Relaxed structures from a DFT study of a Si dangling bond (backed by three O) near the interface of SiO2 on Si0.75Ge0.25(110) strained to Si

They can include metastable forms and reference structures, such as a clean host or a free molecule. Learned potentials proposed many of the starting structures, and made any amorphous part.

A reaction's end (Ge24H7O73Si128, net moment 1 μB), relaxed in r2SCAN:
232
Lattice="10.8886 0 0 0 11.5491 0 -0.1192 0.8476 31.2664" pbc="T T T"
Si 1.513 4.1 0.545
Si 1.497 0.326 0.618
Si 7.939 2.163 0.631
Si 7.971 6.082 0.631
Si 2.869 6.039 0.684
Si 1.473 7.903 0.657
Si 2.732 9.886 0.704
Si 6.639 0.216 0.848
Si 2.904 2.206 0.77
Si 6.689 4.137 0.835
Si 6.716 8.039 0.84
Si 8.083 9.936 0.806
Si 0.008 0.305 2.504
Si 9.499 2.204 2.454
Si 0.023 4.123 2.454
Si 9.5 6.027 2.463
Ge 0.02 7.954 2.571
Si 9.544 9.927 2.623
Si 4.035 6.05 2.715
Si 3.994 9.909 2.693
Si 5.354 0.25 2.778
Si 4.05 2.183 2.785
Ge 5.408 4.124 2.809
Ge 5.4 7.998 2.792
Si 1.242 0.273 4.541
Si 8.165 2.196 4.464
Si 1.288 4.161 4.488
Si 8.204 6.046 4.492
Si 6.788 0.292 4.615
Ge 2.617 2.201 4.643
Si 2.671 6.049 4.604
Si 1.302 7.946 4.61
Ge 2.647 9.904 4.634
Ge 8.187 9.906 4.603
Si 6.86 4.131 4.658
Si 6.827 7.948 4.67
Si 10.853 0.247 6.508
Ge 9.469 2.172 6.478
Ge -0.018 4.152 6.492
Si 4.082 6.044 6.505
Si 9.499 6.09 6.464
Si -0.024 7.982 6.549
Si 5.459 0.26 6.557
Ge 4.077 2.21 6.59
Si 5.472 4.146 6.554
Si 5.435 7.973 6.569
Si 4.083 9.901 6.561
Si 9.514 9.892 6.58
Ge 8.125 6.064 8.422
Ge 1.346 0.269 8.47
Si 6.791 0.268 8.488
Si 2.703 2.223 8.531
Si 8.126 2.192 8.466
Si 1.335 4.109 8.479
Si 6.775 4.104 8.492
Ge 2.718 6.052 8.474
Si 1.339 7.997 8.477
Si 6.75 8.007 8.523
Si 2.739 9.876 8.499
Si 8.146 9.9 8.497
Si 9.489 2.189 10.392
Si -0.012 4.088 10.408
Si 4.077 6.087 10.431
Ge 9.543 6.064 10.398
Si 0.018 8.02 10.432
Si 9.514 9.902 10.414
Si -0.034 11.822 10.437
Ge 5.406 11.817 10.444
Si 4.012 2.204 10.466
Ge 5.418 4.126 10.459
Si 5.43 7.988 10.478
Si 4.036 9.865 10.468
Si 8.134 2.194 12.321
Si 2.679 2.189 12.396
Si 1.319 4.104 12.351
Si 6.782 4.096 12.414
Ge 2.678 6.066 12.355
Ge 8.136 6.055 12.386
Si 1.308 8.021 12.408
Si 6.745 7.994 12.436
Si 2.708 9.902 12.418
Ge 8.163 9.9 12.388
Si 1.344 11.807 12.359
Si 6.776 11.836 12.4
Si 4.056 2.173 14.306
Ge 9.52 2.219 14.254
Si 5.426 4.074 14.334
Si 0.009 4.154 14.297
Ge 4.099 6.068 14.336
Si 9.529 6.065 14.311
Ge 0.016 11.783 14.349
Si 5.419 11.827 14.322
Si -0.028 7.982 14.357
Si 5.426 8.034 14.396
Si 4.032 9.921 14.39
Si 9.486 9.867 14.377
Si 1.456 4.101 16.156
Ge 8.078 6.056 16.202
Si 2.777 2.169 16.264
Ge 8.201 2.194 16.272
Si 6.74 4.092 16.272
Si 2.728 6.036 16.271
Si 8.078 9.909 16.265
Si 1.352 11.85 16.338
Si 6.755 11.828 16.254
Ge 1.306 7.974 16.367
Si 6.69 8.019 16.392
Si 2.711 9.924 16.379
Si 0.187 4.195 18.073
Si 9.517 5.942 18.06
Si 4.111 2.181 18.218
Si 9.665 2.326 18.183
Si 5.442 4.109 18.243
Si 4.033 5.99 18.214
Si 9.41 9.971 18.175
Si 5.453 11.8 18.212
Si 10.666 7.976 18.257
Si -0.035 11.812 18.264
Si 5.288 7.947 18.372
Si 4.004 9.977 18.383
H 3.187 2.167 19.392
O 8.625 2.754 19.392
O 8.597 5.508 19.365
O 1.042 4.338 19.493
O 6.44 11.743 19.533
O 6.383 4.108 19.607
O 3.103 5.985 19.573
O 8.528 10.108 19.568
O 0.853 11.583 19.632
O 6.099 7.684 19.805
O 3.129 10.277 19.762
Si 7.964 4.13 19.944
Si 1.908 5.335 20.438
Si 0.281 7.926 20.538
Si 7.428 10.874 20.467
Si 1.775 10.65 20.586
O 1.009 6.546 21.02
O 1.084 9.254 21.012
H 9.846 7.965 21.188
Si 6.106 8.208 21.331
O 6.647 9.734 21.31
O 8.278 4.132 21.503
O 8.092 11.912 21.511
O 2.498 4.5 21.677
O 4.623 8.241 22.001
O 1.972 11.472 21.953
O 6.979 7.232 22.306
O 3.124 2.1 22.618
O 4.958 4 22.581
Si 3.366 3.694 22.748
Si 7.712 0.857 23.004
O 6.612 2.033 23.007
Si 8.734 4.623 22.952
O 9.187 6.185 23.012
Si 2.083 0.988 23.162
O 9.984 3.757 23.466
Si 8.1 7.292 23.494
O 0.712 1.722 23.611
Si 6.093 3.435 23.607
Si 4.445 8.357 23.609
O 8.418 8.883 23.672
O 9.041 1.313 23.771
O 7.379 4.395 23.832
O 7.047 11.183 23.788
O 3.196 9.29 23.985
Si 10.224 2.32 24.177
O 4.132 6.879 24.217
O 5.817 8.954 24.247
O 2.941 4.074 24.276
Si 7.23 9.732 24.422
O 2.624 11.775 24.487
H 0.362 9.162 24.866
O 0.767 10.032 24.859
Si 2.363 10.255 24.987
O 5.352 3.298 25.052
O 7.829 6.861 25.055
H 4.956 12.096 25.09
Si 3.902 3.817 25.566
O 10.147 2.55 25.787
Si 3.621 6.714 25.751
O 2.016 6.976 25.846
O 7.582 9.936 25.986
O 10.301 7.173 26.119
O 9.087 4.896 26.337
O 4.008 5.25 26.322
Si 8.821 6.491 26.285
H 6.7 0.726 26.547
O 3.267 2.697 26.523
O 2.865 10.025 26.516
O 4.384 7.86 26.584
Si 0.817 7.043 26.926
Si 9.477 3.451 26.954
Si 6.772 10.896 27.028
O 5.307 10.286 27.233
Si 4.071 9.28 27.297
O 8.138 2.81 27.617
O 8.15 7.053 27.64
O 1.38 1.315 27.792
Si 2.657 2.287 27.949
O 0.888 5.759 27.877
O 1.026 8.308 27.895
O 10.483 3.591 28.219
O 7.486 10.862 28.479
O 9.872 12.031 28.552
O 2.183 3.634 28.724
O 9.699 9.428 28.717
O 3.748 1.49 28.844
Si 0.802 4.47 28.825
O 7.39 4.962 28.922
O 3.842 8.876 28.853
Si 7.462 3.362 28.984
Si 7.434 6.561 28.994
Si 0.547 12.131 28.962
O 5.939 2.848 29.071
O 5.926 7.155 29.081
Si 0.374 9.187 29.064
O 1.125 10.624 29.132
Si 8.949 10.811 29.107
Si 4.811 2.07 29.915
Si 4.768 7.991 29.853
O 8.316 2.917 30.303
O 8.325 6.99 30.293
O 0.668 1.341 30.391
O 0.558 4.882 30.371
O 0.495 8.516 30.527
O 3.794 6.976 30.661
O 8.893 10.906 30.716
O 5.529 0.91 30.78
H 3.561 10.751 30.833
O 4.008 3.056 30.916
O 5.514 9.008 30.862
H 5.594 5.032 30.985

A reaction's end (Ge24H7O73Si128, net moment 1 μB), relaxed in HSE06:
232
Lattice="10.8886 0 0 0 11.5491 0 -0.1192 0.8476 31.2664" pbc="T T T"
Si 1.516 4.088 0.563
Si 7.965 6.093 0.646
Si 1.508 0.323 0.654
Si 7.941 2.173 0.682
Si 2.865 6.03 0.705
Si 1.479 7.899 0.661
Si 2.736 9.882 0.733
Si 2.912 2.203 0.8
Si 6.703 8.044 0.85
Si 8.07 9.944 0.813
Si 6.635 0.228 0.873
Si 6.69 4.145 0.862
Si 0.004 0.304 2.523
Si 9.501 2.205 2.489
Si 0.018 4.124 2.464
Si 9.496 6.028 2.474
Ge 0.018 7.953 2.574
Si 9.54 9.926 2.626
Si 4.029 6.051 2.735
Si 3.992 9.911 2.718
Si 5.352 0.25 2.801
Si 4.059 2.186 2.807
Ge 5.409 4.132 2.835
Ge 5.395 8 2.808
Si 8.162 2.195 4.484
Si 1.286 4.165 4.494
Si 8.206 6.047 4.502
Si 1.236 0.272 4.554
Si 6.789 0.291 4.63
Si 2.667 6.051 4.617
Si 1.299 7.946 4.617
Ge 8.188 9.905 4.609
Ge 2.611 2.202 4.654
Si 6.865 4.134 4.678
Si 6.829 7.946 4.681
Ge 2.643 9.905 4.654
Si 10.851 0.245 6.518
Ge 9.468 2.17 6.492
Ge -0.019 4.153 6.498
Si 4.083 6.045 6.511
Si 9.499 6.092 6.469
Si 5.46 0.258 6.567
Ge 4.078 2.21 6.596
Si 5.472 4.148 6.564
Si -0.025 7.982 6.555
Si 5.435 7.973 6.576
Si 4.086 9.899 6.573
Si 9.514 9.89 6.586
Ge 8.123 6.064 8.423
Ge 1.348 0.267 8.475
Si 6.792 0.266 8.492
Si 2.702 2.223 8.535
Si 8.124 2.191 8.473
Si 1.336 4.108 8.482
Si 6.775 4.103 8.498
Ge 2.718 6.052 8.476
Si 1.339 7.999 8.477
Si 6.748 8.009 8.527
Si 2.741 9.873 8.505
Si 8.145 9.899 8.498
Si 9.489 2.188 10.392
Si -0.012 4.085 10.406
Si 4.078 6.089 10.43
Ge 9.546 6.064 10.395
Si 0.019 8.023 10.428
Si 9.514 9.901 10.41
Si -0.036 11.821 10.437
Ge 5.404 11.815 10.444
Si 4.01 2.203 10.466
Ge 5.415 4.125 10.46
Si 5.43 7.989 10.48
Si 4.036 9.861 10.471
Si 8.133 2.193 12.316
Si 1.319 4.101 12.345
Ge 2.675 6.067 12.349
Si 2.676 2.187 12.39
Si 6.783 4.093 12.41
Ge 8.135 6.054 12.379
Si 1.307 8.024 12.401
Si 6.744 7.994 12.434
Si 2.707 9.901 12.415
Ge 8.162 9.9 12.381
Si 1.345 11.804 12.353
Si 6.777 11.836 12.397
Ge 9.523 2.217 14.243
Si 4.056 2.171 14.294
Si 5.423 4.071 14.322
Si 0.01 4.155 14.287
Ge 4.103 6.068 14.324
Si 9.533 6.066 14.299
Si -0.027 7.982 14.346
Ge 0.018 11.78 14.342
Si 5.417 11.826 14.313
Si 5.426 8.038 14.391
Si 4.031 9.922 14.382
Si 9.486 9.864 14.368
Si 1.463 4.099 16.138
Si 2.78 2.167 16.25
Ge 8.073 6.059 16.181
Si 8.077 9.91 16.249
Si 6.754 11.826 16.241
Ge 8.2 2.193 16.259
Si 6.741 4.091 16.252
Si 2.73 6.035 16.257
Si 1.356 11.849 16.328
Ge 1.306 7.972 16.354
Si 6.688 8.024 16.387
Si 2.709 9.924 16.366
Si 0.188 4.198 18.048
Si 9.517 5.941 18.033
Si 4.12 2.181 18.196
Si 9.671 2.328 18.162
Si 5.451 4.106 18.221
Si 4.039 5.984 18.193
Si 10.659 7.976 18.237
Si 9.41 9.973 18.155
Si 5.448 11.794 18.194
Si -0.033 11.815 18.251
Si 5.28 7.947 18.365
Si 3.993 9.978 18.371
O 8.602 5.502 19.335
H 3.198 2.173 19.369
O 8.642 2.754 19.375
O 1.038 4.346 19.465
O 3.108 5.973 19.545
O 8.521 10.105 19.54
O 6.427 11.722 19.514
O 6.398 4.1 19.576
O 0.851 11.594 19.62
O 3.121 10.292 19.746
O 6.077 7.68 19.802
Si 7.975 4.128 19.919
Si 1.909 5.338 20.408
Si 7.422 10.859 20.443
Si 0.282 7.929 20.515
Si 1.768 10.66 20.573
O 1.022 6.556 20.985
O 1.08 9.26 20.98
H 9.856 7.959 21.178
Si 6.102 8.201 21.327
O 6.653 9.719 21.292
O 8.292 4.137 21.476
O 8.082 11.895 21.485
O 2.49 4.505 21.647
O 4.627 8.247 22.005
O 1.948 11.466 21.952
O 6.973 7.23 22.306
O 4.945 3.979 22.536
O 3.099 2.099 22.563
Si 3.353 3.687 22.709
Si 8.726 4.612 22.933
Si 7.716 0.846 22.976
O 6.617 2.023 22.962
O 9.174 6.174 23.007
Si 2.088 0.987 23.152
O 9.971 3.744 23.456
Si 8.091 7.28 23.495
O 0.729 1.716 23.645
Si 6.079 3.417 23.562
Si 4.448 8.36 23.61
O 9.071 1.29 23.7
O 8.414 8.869 23.667
O 7.36 4.382 23.792
O 7.049 11.179 23.773
O 3.208 9.299 23.988
Si 10.221 2.308 24.165
O 2.923 4.059 24.234
O 4.113 6.887 24.211
O 5.82 8.951 24.251
Si 7.233 9.73 24.408
O 2.699 11.794 24.46
H 0.404 9.229 24.838
O 0.812 10.092 24.88
O 5.321 3.287 24.995
Si 2.41 10.289 24.988
O 7.831 6.849 25.055
H 7.461 1.935 25.521
Si 3.881 3.803 25.522
Si 3.59 6.698 25.734
H 7.043 1.391 25.82
O 10.103 2.541 25.774
O 1.989 6.959 25.838
O 7.601 9.929 25.971
O 10.286 7.152 26.146
O 3.984 5.231 26.281
Si 8.806 6.479 26.297
O 9.063 4.886 26.351
O 3.26 2.689 26.493
O 2.925 10.054 26.512
O 4.345 7.824 26.594
Si 0.809 7.054 26.936
Si 9.488 3.452 26.965
Si 6.768 10.863 27.026
Si 4.066 9.239 27.317
O 5.357 10.17 27.308
O 8.128 7.047 27.646
O 8.189 2.82 27.7
O 1.417 1.326 27.825
Si 2.688 2.308 27.941
O 0.911 5.811 27.932
O 1.018 8.348 27.865
O 10.544 3.612 28.179
O 7.526 10.912 28.454
O 9.911 12.051 28.585
O 2.226 3.665 28.697
O 9.716 9.455 28.741
O 3.799 1.531 28.826
Si 0.841 4.486 28.824
O 3.814 8.832 28.868
Si 7.501 3.38 29.049
O 7.417 4.974 28.972
Si 7.432 6.57 29.015
Si 0.584 12.141 28.99
O 5.979 2.87 29.134
O 5.918 7.141 29.101
Si 0.392 9.204 29.065
O 1.151 10.631 29.149
Si 8.972 10.84 29.117
Si 4.827 2.092 29.936
Si 4.758 7.971 29.871
O 8.315 7.018 30.31
O 0.704 1.339 30.42
O 8.35 2.945 30.369
O 0.588 4.852 30.378
O 0.527 8.517 30.517
O 3.799 6.958 30.694
O 8.867 10.925 30.72
O 5.523 0.926 30.81
O 3.995 3.058 30.929
O 5.504 8.996 30.871
H 3.57 10.759 30.868
H 5.595 5.02 31.015

A reaction's end (Ge24H7O73Si128, net moment 1 μB), relaxed in HSE06:
232
Lattice="10.8886 0 0 0 11.5491 0 -0.1192 0.8476 31.2664" pbc="T T T"
Si 1.506 0.32 0.65
Si 1.514 4.089 0.562
Si 7.966 6.086 0.646
Si 7.94 2.168 0.674
Si 2.865 6.031 0.698
Si 1.475 7.898 0.663
Si 2.734 9.88 0.731
Si 2.909 2.202 0.797
Si 8.068 9.94 0.814
Si 6.633 0.224 0.872
Si 6.689 4.139 0.861
Si 6.706 8.038 0.851
Si 0.004 0.302 2.522
Si 9.501 2.203 2.484
Si 0.019 4.122 2.465
Si 9.496 6.024 2.475
Ge 0.017 7.951 2.577
Si 9.54 9.925 2.624
Si 4.028 6.049 2.73
Si 3.991 9.907 2.716
Si 5.35 0.248 2.8
Si 4.056 2.183 2.805
Ge 5.407 4.128 2.832
Ge 5.395 7.996 2.807
Si 8.162 2.193 4.481
Si 1.285 4.163 4.494
Si 8.205 6.044 4.501
Si 1.236 0.269 4.553
Si 6.788 0.289 4.629
Si 2.667 6.048 4.615
Si 1.299 7.943 4.619
Ge 8.188 9.903 4.608
Ge 2.611 2.2 4.654
Si 6.864 4.131 4.676
Si 6.829 7.944 4.681
Ge 2.644 9.902 4.652
Si 10.851 0.243 6.517
Ge 9.468 2.168 6.49
Ge -0.02 4.151 6.499
Si 4.084 6.043 6.509
Si 9.499 6.09 6.469
Si 5.46 0.256 6.567
Ge 4.079 2.208 6.596
Si 5.472 4.146 6.563
Si -0.025 7.98 6.555
Si 5.435 7.971 6.576
Si 4.086 9.898 6.572
Si 9.514 9.888 6.585
Ge 8.123 6.063 8.423
Ge 1.348 0.266 8.474
Si 6.793 0.265 8.492
Si 2.702 2.221 8.535
Si 8.124 2.189 8.472
Si 1.336 4.106 8.482
Si 6.775 4.101 8.497
Ge 2.718 6.051 8.475
Si 1.339 7.998 8.477
Si 6.748 8.008 8.527
Si 2.741 9.872 8.505
Si 8.146 9.898 8.498
Si 9.489 2.187 10.392
Si -0.011 4.084 10.407
Si 4.079 6.088 10.43
Ge 9.547 6.063 10.395
Si 0.019 8.022 10.429
Si 9.514 9.9 10.41
Si -0.035 11.82 10.437
Ge 5.405 11.814 10.444
Si 4.011 2.202 10.467
Ge 5.416 4.124 10.46
Si 5.431 7.988 10.48
Si 4.036 9.86 10.471
Si 8.134 2.192 12.316
Si 1.32 4.101 12.345
Ge 2.676 6.067 12.35
Si 2.677 2.187 12.391
Si 6.784 4.093 12.411
Ge 8.136 6.054 12.38
Si 1.308 8.024 12.402
Si 6.745 7.993 12.434
Si 2.708 9.9 12.415
Ge 8.164 9.899 12.382
Si 1.346 11.804 12.353
Si 6.778 11.836 12.398
Ge 9.525 2.218 14.244
Si 4.057 2.171 14.295
Si 5.424 4.071 14.323
Si 0.012 4.155 14.289
Ge 4.103 6.068 14.326
Si 9.534 6.066 14.299
Si -0.025 7.982 14.347
Ge 0.019 11.78 14.342
Si 5.419 11.826 14.315
Si 5.427 8.038 14.392
Si 4.032 9.922 14.383
Si 9.487 9.863 14.37
Si 1.464 4.099 16.14
Ge 8.075 6.059 16.182
Si 6.756 11.827 16.242
Si 2.782 2.168 16.251
Ge 8.202 2.193 16.26
Si 6.743 4.091 16.252
Si 2.732 6.036 16.26
Si 8.078 9.91 16.251
Si 1.358 11.85 16.328
Ge 1.308 7.973 16.356
Si 6.689 8.024 16.388
Si 2.711 9.925 16.368
Si 9.519 5.942 18.033
Si 0.191 4.199 18.051
Si 4.122 2.182 18.197
Si 9.673 2.33 18.164
Si 5.454 4.107 18.222
Si 4.042 5.984 18.197
Si 10.659 7.977 18.238
Si 9.411 9.975 18.158
Si 5.452 11.796 18.197
Si -0.031 11.816 18.25
Si 5.282 7.948 18.368
Si 3.997 9.98 18.372
O 8.602 5.504 19.334
H 3.2 2.174 19.37
O 8.644 2.756 19.378
O 1.041 4.346 19.468
O 8.525 10.111 19.545
O 6.432 11.728 19.517
O 6.4 4.1 19.577
O 3.114 5.967 19.552
O 0.854 11.594 19.619
O 3.124 10.293 19.747
O 6.081 7.684 19.803
Si 7.977 4.13 19.921
Si 1.911 5.337 20.413
Si 7.425 10.865 20.448
Si 0.285 7.929 20.516
Si 1.77 10.66 20.573
O 1.025 6.557 20.986
O 1.082 9.261 20.98
H 9.858 7.96 21.18
Si 6.106 8.205 21.328
O 6.653 9.724 21.293
O 8.296 4.144 21.477
O 8.085 11.898 21.494
O 2.487 4.505 21.657
O 4.63 8.246 22.006
O 1.949 11.468 21.951
O 6.98 7.236 22.307
O 4.942 3.978 22.547
O 3.095 2.099 22.571
Si 3.35 3.686 22.718
Si 8.721 4.619 22.937
Si 7.713 0.848 22.984
O 6.625 2.034 22.964
O 9.177 6.179 23.013
Si 2.082 0.986 23.154
O 9.953 3.738 23.465
Si 8.095 7.289 23.498
O 0.72 1.716 23.637
Si 6.08 3.423 23.571
Si 4.448 8.361 23.611
O 9.065 1.275 23.727
O 8.412 8.88 23.673
O 7.347 4.406 23.787
O 7.029 11.187 23.775
O 3.208 9.301 23.984
Si 10.214 2.304 24.172
O 2.925 4.058 24.245
O 4.113 6.889 24.213
O 5.82 8.95 24.253
Si 7.229 9.739 24.411
O 2.684 11.792 24.463
H 0.393 9.219 24.842
O 0.803 10.083 24.868
O 5.323 3.277 25.005
Si 2.4 10.284 24.984
O 7.835 6.857 25.059
H 7.408 2.092 25.532
Si 3.884 3.803 25.532
Si 3.601 6.701 25.74
O 10.121 2.538 25.782
O 1.999 6.957 25.851
O 7.591 9.958 25.969
O 10.293 7.144 26.145
O 9.059 4.881 26.347
O 3.997 5.233 26.285
Si 8.81 6.476 26.297
O 3.26 2.692 26.505
O 2.907 10.041 26.509
H 6.592 12.249 26.517
O 4.359 7.832 26.592
Si 0.812 7.047 26.941
Si 9.481 3.446 26.961
Si 6.764 10.885 27.022
Si 4.074 9.252 27.307
O 5.34 10.212 27.267
O 8.136 7.041 27.648
O 8.174 2.805 27.683
O 1.409 1.318 27.823
Si 2.678 2.301 27.947
O 0.907 5.798 27.931
O 1.013 8.336 27.878
O 10.522 3.61 28.189
O 7.518 10.912 28.446
O 9.902 12.044 28.582
O 2.209 3.653 28.707
O 9.707 9.449 28.739
O 3.787 1.523 28.833
Si 0.826 4.478 28.83
O 3.835 8.848 28.86
Si 7.491 3.37 29.038
O 7.412 4.964 28.959
Si 7.434 6.561 29.013
Si 0.575 12.134 28.989
O 5.969 2.862 29.125
O 5.922 7.138 29.099
Si 0.382 9.198 29.07
Si 8.96 10.834 29.113
O 1.142 10.625 29.15
Si 4.821 2.087 29.936
Si 4.764 7.974 29.866
O 8.316 7.002 30.31
O 0.695 1.334 30.419
O 8.34 2.935 30.357
O 0.577 4.851 30.383
O 0.513 8.517 30.525
O 3.794 6.967 30.683
O 8.857 10.921 30.715
O 5.52 0.923 30.809
O 3.996 3.057 30.93
O 5.511 8.993 30.87
H 3.567 10.752 30.865
H 5.595 5.02 31.012
